Relaxed structures from a DFT study of the gas-phase silylation PtCl2(CO)2 + SiH4 → Pt(SiH3)Cl(CO)2 + HCl

They can include metastable forms and fragments. Learned potentials proposed many of the starting structures.

An intermediate (2 C, 2 Cl, 4 H, 2 O, 1 Pt and 1 Si atoms, singlet), relaxed in ωB97X-D3(BJ):
12
pbc="F F F"
Pt -0.203 0.468 -0.031
C 0.248 -0.158 -1.964
O 0.54 -0.578 -2.965
C -1.193 2.382 -0.55
O -1.708 3.376 -0.648
Cl -2.2 -0.716 -0.051
Cl 1.841 1.552 0.147
Si 0.643 -1.466 1
H 2.037 -1.222 1.434
H -0.196 -1.841 2.158
H 0.62 -2.55 -0.014
H -0.428 0.752 1.483

An intermediate (2 C, 2 Cl, 4 H, 2 O, 1 Pt and 1 Si atoms, singlet), relaxed in ωB97X-D3(BJ):
12
pbc="F F F"
Pt -0.041 -0.196 0.469
C 1.357 -1.334 -0.57
O 2.088 -1.893 -1.216
C 0.162 -1.186 2.443
O 0.143 -1.587 3.492
Cl -1.743 -1.663 -0.111
Cl 1.56 1.409 0.971
Si -0.535 1.214 -1.344
H -0.722 2.604 -0.879
H -1.757 0.731 -2.025
H -1.127 0.757 1.05
H 0.616 1.145 -2.28
